Relaxed structures from a DFT study of Mn substituting for Al at the Σ3 (112)[1-10] symmetric tilt grain boundary in CsCl-type NiAl

They can include metastable forms and reference structures, such as a clean host or a free molecule. Learned potentials proposed many of the starting structures, and made any amorphous part.

A slab (Al87MnNi88, net moment 5 μB), relaxed in r2SCAN with the first 24 atoms held:
176
Lattice="8.0999 4.9602 0 -8.0999 4.9602 0 0 0 37.57" pbc="T T F"
Al -3.037 2.486 18.064
Al 1.013 2.486 18.064
Ni -7.087 4.933 18.107
Ni -3.037 4.933 18.107
Ni 1.013 4.933 18.107
Ni 5.063 4.933 18.107
Al -3.037 7.446 18.064
Al 1.013 7.446 18.064
Al -1.012 0.849 19.371
Ni -5.062 3.335 19.375
Ni -1.012 3.335 19.375
Ni 3.038 3.335 19.375
Al -5.062 5.809 19.371
Al -1.012 5.809 19.371
Al 3.038 5.809 19.371
Ni -1.012 8.295 19.375
Ni -7.087 4.955 20.629
Ni -3.037 4.955 20.629
Ni 1.013 4.955 20.629
Ni 5.063 4.955 20.629
Al -3.037 2.508 20.678
Al 1.013 2.507 20.678
Al -3.037 7.468 20.678
Al 1.013 7.468 20.678
Al -3.039 4.102 6.503
Al 1.011 4.102 6.503
Al 5.061 4.102 6.503
Al 1.011 9.062 6.503
Ni 1.011 1.573 6.65
Ni -3.039 6.533 6.65
Ni 1.011 6.533 6.65
Ni 5.061 6.533 6.65
Al -1.013 2.479 7.501
Al 3.037 2.479 7.501
Al -1.013 7.439 7.501
Al 3.036 7.439 7.501
Ni -5.064 4.981 7.604
Ni -1.014 4.981 7.604
Ni 3.036 4.981 7.604
Ni 7.086 4.981 7.604
Al 1.012 0.806 8.839
Ni -3.038 3.286 8.804
Ni 1.012 3.286 8.804
Ni 5.062 3.286 8.804
Al -3.038 5.766 8.839
Al 1.012 5.766 8.839
Al 5.062 5.766 8.839
Ni 1.012 8.246 8.804
Ni -1.012 1.682 9.945
Al -5.063 4.145 9.935
Al -1.013 4.145 9.935
Al 3.037 4.145 9.935
Ni -5.062 6.642 9.945
Ni -1.012 6.642 9.945
Ni 3.038 6.642 9.945
Al -1.013 9.106 9.935
Al -3.037 2.471 11.135
Al 1.012 2.471 11.135
Ni -7.087 4.942 11.144
Ni -3.037 4.942 11.144
Ni 1.013 4.942 11.144
Ni 5.063 4.942 11.144
Al -3.038 7.432 11.135
Al 1.012 7.432 11.135
Al -1.012 0.829 12.292
Ni -5.062 3.302 12.279
Ni -1.012 3.302 12.279
Ni 3.038 3.302 12.279
Al -5.062 5.789 12.292
Al -1.012 5.789 12.292
Al 3.038 5.789 12.292
Ni -1.012 8.262 12.279
Ni 1.013 1.665 13.48
Al -3.037 4.139 13.465
Al 1.013 4.139 13.465
Al 5.063 4.139 13.465
Ni -3.037 6.625 13.48
Ni 1.013 6.625 13.48
Ni 5.063 6.625 13.48
Al 1.013 9.1 13.465
Al -1.012 2.483 14.644
Al 3.038 2.483 14.644
Ni -5.062 4.968 14.628
Ni -1.012 4.967 14.627
Ni 3.038 4.968 14.628
Ni 7.088 4.967 14.628
Al -1.012 7.444 14.644
Al 3.038 7.444 14.644
Al 1.013 0.83 15.806
Ni -3.037 3.326 15.789
Ni 1.014 3.326 15.789
Ni 5.063 3.326 15.789
Al -3.037 5.79 15.806
Al 1.013 5.79 15.806
Al 5.063 5.79 15.806
Ni 1.013 8.286 15.789
Ni -1.012 1.651 17.018
Al -5.062 4.141 16.985
Al -1.012 4.141 16.985
Al 3.038 4.141 16.985
Ni -5.062 6.611 17.018
Ni -1.012 6.611 17.018
Ni 3.038 6.611 17.018
Al -1.012 9.101 16.985
Ni -1.012 1.668 21.723
Ni -5.062 6.629 21.724
Ni -1.012 6.628 21.722
Ni 3.039 6.63 21.724
Al -5.061 4.16 21.758
Al -1.012 4.158 21.756
Al 3.038 4.16 21.758
Al -1.012 9.12 21.758
Al 1.013 0.85 22.934
Al -3.036 5.81 22.933
Al 1.013 5.81 22.933
Al 5.064 5.81 22.934
Ni -3.036 3.345 22.957
Ni 1.013 3.345 22.957
Ni 5.062 3.346 22.957
Ni 1.014 8.306 22.957
Al -1.012 2.498 24.091
Al 3.038 2.505 24.092
Ni -5.06 4.993 24.106
Ni -1.012 4.983 24.102
Ni 3.037 4.993 24.106
Ni 7.088 4.988 24.109
Al -1.012 7.46 24.085
Al 3.039 7.465 24.092
Ni 1.012 1.688 25.275
Al -3.037 4.169 25.286
Al 1.013 4.169 25.285
Al 5.062 4.17 25.287
Ni 5.064 6.649 25.275
Ni -3.036 6.652 25.274
Ni 1.012 6.652 25.274
Al 1.014 9.13 25.287
Ni -5.062 3.321 26.434
Ni -1.012 3.306 26.424
Ni 3.038 3.321 26.434
Al -5.055 5.817 26.433
Al -1.012 5.8 26.426
Al 3.031 5.817 26.433
Ni -1.012 8.259 26.409
Al -1.012 0.833 26.456
Al -3.038 2.525 27.633
Al 1.013 2.525 27.633
Ni -7.059 5.03 27.619
Ni -3.036 5.023 27.625
Ni 1.011 5.023 27.625
Ni 5.035 5.03 27.619
Al -3.025 7.496 27.646
Al 1 7.495 27.646
Al -5.054 4.144 28.735
Al -1.013 4.138 28.726
Al 3.029 4.144 28.734
Ni -1.012 1.692 28.775
Ni -5.061 6.627 28.765
Ni -1.013 6.588 28.757
Ni 3.036 6.627 28.765
Mn -1.012 9.105 28.758
Ni 5.027 3.341 29.99
Ni -3.032 3.352 29.971
Ni 1.006 3.352 29.97
Ni 1.046 8.301 29.99
Al 1.007 0.843 30.056
Al -3.044 5.809 30.07
Al 1.019 5.809 30.069
Al 5.068 5.803 30.056
Ni -5.063 4.904 30.926
Ni -1.012 4.909 30.914
Ni 3.038 4.904 30.926
Ni 7.087 4.929 30.963
Al -1.013 7.443 31.028
Al -1.013 2.478 31.086
Al 3.016 2.467 31.078
Al 3.058 7.427 31.077

A slab (Al87MnNi88, net moment 4.3 μB), relaxed in r2SCAN with the first 24 atoms held:
176
Lattice="8.0999 4.9602 0 -8.0999 4.9602 0 0 0 37.57" pbc="T T F"
Al -3.037 2.486 18.064
Al 1.013 2.486 18.064
Ni -7.087 4.933 18.107
Ni -3.037 4.933 18.107
Ni 1.013 4.933 18.107
Ni 5.063 4.933 18.107
Al -3.037 7.446 18.064
Al 1.013 7.446 18.064
Al -1.012 0.849 19.371
Ni -5.062 3.335 19.375
Ni -1.012 3.335 19.375
Ni 3.038 3.335 19.375
Al -5.062 5.809 19.371
Al -1.012 5.809 19.371
Al 3.038 5.809 19.371
Ni -1.012 8.295 19.375
Ni -7.087 4.955 20.629
Ni -3.037 4.955 20.629
Ni 1.013 4.955 20.629
Ni 5.063 4.955 20.629
Al -3.037 2.508 20.678
Al 1.013 2.507 20.678
Al -3.037 7.468 20.678
Al 1.013 7.468 20.678
Al -3.066 4.078 6.511
Al 1.003 4.09 6.496
Al 5.07 4.09 6.496
Al 1.04 9.038 6.512
Ni 0.97 6.51 6.622
Ni 5.104 6.51 6.622
Ni 1.001 1.561 6.653
Ni -3.028 6.522 6.653
Mn 3.037 7.447 7.448
Al -1.009 2.471 7.518
Al 3.037 2.478 7.49
Al -1.017 7.431 7.519
Ni 3.036 4.946 7.583
Ni -5.063 5.003 7.612
Ni -1.024 4.965 7.61
Ni 7.097 4.965 7.61
Al 1.009 0.804 8.846
Ni -3.016 3.288 8.821
Ni 1.009 3.284 8.807
Ni 5.064 3.284 8.808
Al -3.035 5.765 8.846
Al 1.026 5.774 8.819
Al 5.047 5.774 8.819
Ni 0.988 8.247 8.822
Al -5.063 4.136 9.922
Al -1.007 4.147 9.942
Al 3.037 4.146 9.927
Ni -5.063 6.64 9.938
Ni 3.038 6.643 9.944
Al -1.019 9.107 9.942
Ni -1.018 1.68 9.951
Ni -1.008 6.64 9.952
Al -3.04 2.475 11.139
Al 1.013 2.475 11.136
Ni -7.089 4.947 11.149
Ni -3.036 4.947 11.149
Ni 1.015 4.951 11.135
Ni 5.06 4.951 11.135
Al -3.038 7.435 11.136
Al 1.015 7.435 11.139
Al -1.014 0.829 12.295
Ni -5.062 3.307 12.282
Ni -1.011 3.302 12.284
Ni 3.038 3.305 12.275
Al -5.062 5.791 12.288
Al -1.01 5.789 12.295
Al 3.038 5.792 12.288
Ni -1.013 8.262 12.284
Ni 1.012 1.665 13.479
Al -3.036 4.14 13.467
Al 1.015 4.141 13.462
Al 5.061 4.141 13.462
Ni -3.037 6.625 13.479
Ni 1.013 6.624 13.483
Ni 5.062 6.624 13.483
Al 1.012 9.1 13.467
Al -1.011 2.483 14.646
Al 3.038 2.485 14.642
Ni -5.062 4.969 14.626
Ni -1.01 4.967 14.629
Ni 3.038 4.97 14.626
Ni 7.087 4.967 14.629
Al -1.012 7.443 14.646
Al 3.038 7.445 14.645
Al 1.013 0.831 15.806
Ni -3.036 3.326 15.789
Ni 1.014 3.327 15.787
Ni 5.063 3.327 15.787
Al -3.037 5.791 15.806
Al 1.013 5.79 15.807
Al 5.062 5.79 15.807
Ni 1.013 8.287 15.789
Ni -1.012 1.65 17.019
Al -5.062 4.142 16.984
Al -1.012 4.141 16.985
Al 3.038 4.141 16.984
Ni -5.062 6.611 17.017
Ni -1.012 6.611 17.018
Ni 3.038 6.612 17.018
Al -1.012 9.101 16.985
Ni -1.012 1.669 21.723
Ni -5.062 6.629 21.723
Ni -1.012 6.629 21.723
Ni 3.038 6.629 21.723
Al -5.062 4.16 21.757
Al -1.012 4.16 21.757
Al 3.038 4.16 21.757
Al -1.012 9.12 21.757
Al 1.013 0.85 22.933
Al -3.037 5.81 22.933
Al 1.013 5.81 22.933
Al 5.063 5.81 22.933
Ni -3.037 3.347 22.957
Ni 1.013 3.347 22.957
Ni 5.063 3.347 22.957
Ni 1.014 8.307 22.957
Al -1.012 2.504 24.09
Al 3.038 2.503 24.09
Ni -5.062 4.99 24.106
Ni -1.012 4.99 24.106
Ni 3.038 4.99 24.106
Ni 7.088 4.99 24.106
Al -1.012 7.464 24.09
Al 3.038 7.464 24.09
Ni 1.013 1.689 25.272
Al -3.037 4.169 25.287
Al 1.013 4.169 25.287
Al 5.063 4.169 25.287
Ni -3.037 6.649 25.272
Ni 1.013 6.649 25.272
Ni 5.063 6.649 25.272
Al 1.013 9.129 25.287
Al -1.012 0.849 26.434
Ni -5.062 3.314 26.431
Ni -1.012 3.314 26.431
Ni 3.038 3.314 26.431
Al -5.062 5.809 26.434
Al -1.012 5.809 26.434
Al 3.038 5.809 26.434
Ni -1.012 8.274 26.431
Al -3.037 2.522 27.634
Al 1.013 2.522 27.634
Ni -7.087 5.019 27.626
Ni -3.037 5.019 27.626
Ni 1.013 5.019 27.626
Ni 5.063 5.019 27.626
Al -3.037 7.482 27.634
Al 1.013 7.482 27.634
Al -5.062 4.145 28.73
Al -1.013 4.145 28.73
Al 3.037 4.145 28.73
Al -1.012 9.105 28.73
Ni -1.012 1.666 28.764
Ni -5.062 6.626 28.763
Ni -1.012 6.626 28.764
Ni 3.038 6.626 28.764
Ni -3.038 3.359 29.966
Ni 1.012 3.359 29.966
Ni 5.061 3.359 29.966
Ni 1.011 8.319 29.966
Al 1.012 0.858 30.068
Al -3.038 5.818 30.068
Al 1.012 5.818 30.068
Al 5.062 5.818 30.068
Ni -5.063 4.914 30.918
Ni -1.013 4.914 30.918
Ni 3.037 4.914 30.918
Ni 7.087 4.914 30.918
Al -1.013 2.483 31.067
Al 3.037 2.483 31.067
Al -1.013 7.443 31.067
Al 3.037 7.443 31.067

A slab (Al87MnNi88, net moment 4.8 μB), relaxed in r2SCAN with the first 24 atoms held:
176
Lattice="8.0999 4.9602 0 -8.0999 4.9602 0 0 0 37.57" pbc="T T F"
Al -3.037 2.486 18.064
Al 1.013 2.486 18.064
Ni -7.087 4.933 18.107
Ni -3.037 4.933 18.107
Ni 1.013 4.933 18.107
Ni 5.063 4.933 18.107
Al -3.037 7.446 18.064
Al 1.013 7.446 18.064
Al -1.012 0.849 19.371
Ni -5.062 3.335 19.375
Ni -1.012 3.335 19.375
Ni 3.038 3.335 19.375
Al -5.062 5.809 19.371
Al -1.012 5.809 19.371
Al 3.038 5.809 19.371
Ni -1.012 8.295 19.375
Ni -7.087 4.955 20.629
Ni -3.037 4.955 20.629
Ni 1.013 4.955 20.629
Ni 5.063 4.955 20.629
Al -3.037 2.508 20.678
Al 1.013 2.507 20.678
Al -3.037 7.468 20.678
Al 1.013 7.468 20.678
Al -3.039 4.104 6.503
Al 1.011 4.104 6.503
Al 5.061 4.104 6.503
Al 1.011 9.064 6.503
Ni 1.011 1.575 6.651
Ni -3.039 6.535 6.651
Ni 1.011 6.535 6.651
Ni 5.061 6.535 6.651
Al -1.013 2.48 7.501
Al 3.037 2.48 7.501
Al -1.014 7.441 7.501
Al 3.037 7.441 7.501
Ni -5.064 4.982 7.604
Ni -1.014 4.982 7.604
Ni 3.036 4.982 7.604
Ni 7.086 4.982 7.604
Al 1.012 0.807 8.84
Ni -3.038 3.287 8.805
Ni 1.012 3.287 8.805
Ni 5.062 3.287 8.805
Al -3.038 5.768 8.84
Al 1.012 5.768 8.84
Al 5.062 5.768 8.84
Ni 1.012 8.248 8.805
Ni -1.013 1.683 9.946
Al -5.063 4.147 9.935
Al -1.013 4.147 9.935
Al 3.037 4.147 9.935
Ni -5.063 6.643 9.946
Ni -1.012 6.643 9.946
Ni 3.038 6.643 9.946
Al -1.013 9.107 9.935
Al -3.038 2.473 11.135
Al 1.012 2.473 11.135
Ni -7.087 4.943 11.144
Ni -3.037 4.943 11.144
Ni 1.013 4.943 11.144
Ni 5.063 4.943 11.144
Al -3.038 7.433 11.135
Al 1.013 7.433 11.135
Al -1.012 0.83 12.292
Ni -5.062 3.303 12.279
Ni -1.012 3.303 12.279
Ni 3.038 3.303 12.279
Al -5.062 5.79 12.292
Al -1.012 5.79 12.292
Al 3.038 5.79 12.292
Ni -1.012 8.263 12.279
Ni 1.013 1.665 13.481
Al -3.037 4.14 13.465
Al 1.013 4.14 13.465
Al 5.063 4.14 13.465
Ni -3.037 6.625 13.481
Ni 1.013 6.625 13.481
Ni 5.063 6.626 13.481
Al 1.013 9.1 13.465
Al -1.012 2.484 14.644
Al 3.038 2.484 14.644
Ni -5.062 4.968 14.628
Ni -1.012 4.968 14.628
Ni 3.038 4.968 14.628
Ni 7.088 4.968 14.628
Al -1.012 7.444 14.644
Al 3.038 7.444 14.644
Al 1.013 0.831 15.806
Ni -3.037 3.327 15.789
Ni 1.013 3.327 15.789
Ni 5.063 3.327 15.789
Al -3.037 5.791 15.806
Al 1.013 5.791 15.806
Al 5.063 5.791 15.806
Ni 1.013 8.287 15.789
Ni -1.012 1.651 17.018
Al -5.062 4.141 16.985
Al -1.012 4.141 16.985
Al 3.038 4.141 16.985
Ni -5.062 6.611 17.018
Ni -1.012 6.612 17.018
Ni 3.038 6.611 17.018
Al -1.012 9.101 16.985
Ni -1.012 1.67 21.72
Ni -5.061 6.628 21.723
Ni -1.012 6.63 21.724
Ni 3.038 6.628 21.723
Al -5.062 4.16 21.757
Al -1.012 4.161 21.758
Al 3.039 4.16 21.757
Al -1.012 9.12 21.756
Al 1.013 0.85 22.931
Al -3.036 5.811 22.935
Al 1.012 5.81 22.935
Al 5.063 5.81 22.931
Ni -3.038 3.348 22.956
Ni 1.015 3.348 22.955
Ni 5.066 3.347 22.957
Ni 1.011 8.307 22.957
Al -1.012 2.502 24.085
Al 3.04 2.502 24.089
Ni -5.064 4.988 24.106
Ni -1.012 4.989 24.113
Ni 3.04 4.988 24.106
Ni 7.088 4.99 24.101
Al -1.012 7.463 24.096
Al 3.036 7.462 24.089
Ni 1.013 1.687 25.266
Al -3.038 4.169 25.286
Al 1.015 4.169 25.286
Al 5.067 4.167 25.288
Ni -3.035 6.649 25.276
Ni 1.012 6.649 25.276
Ni 5.063 6.647 25.265
Al 1.01 9.127 25.288
Al -1.012 0.846 26.429
Ni -5.064 3.313 26.428
Ni -1.012 3.311 26.419
Ni 3.04 3.313 26.428
Al -5.065 5.807 26.432
Al -1.012 5.811 26.446
Al 3.041 5.807 26.432
Ni -1.012 8.272 26.45
Al -3.04 2.52 27.625
Al 1.015 2.52 27.625
Ni -7.091 5.016 27.63
Ni -3.043 5.02 27.627
Ni 1.019 5.02 27.627
Ni 5.068 5.015 27.63
Al -3.037 7.478 27.638
Al 1.013 7.478 27.638
Ni -1.012 1.68 28.743
Al -5.063 4.142 28.732
Al -1.012 4.141 28.704
Al 3.038 4.142 28.732
Ni -5.066 6.622 28.759
Ni -1.012 6.627 28.807
Ni 3.041 6.622 28.759
Al -1.012 9.103 28.75
Ni -3.041 3.346 29.959
Ni 1.015 3.346 29.959
Ni 5.06 3.364 29.959
Ni 1.014 8.324 29.959
Al 1.022 0.857 30.067
Al -3.033 5.815 30.067
Al 1.008 5.815 30.068
Al 5.053 5.817 30.067
Ni -1.013 4.844 30.881
Ni -5.059 4.912 30.923
Ni 3.034 4.912 30.923
Ni 7.088 4.966 30.911
Al -1.013 2.461 31.065
Al 3.055 2.481 31.065
Al 3.019 7.442 31.065
Mn -1.013 7.432 31.191
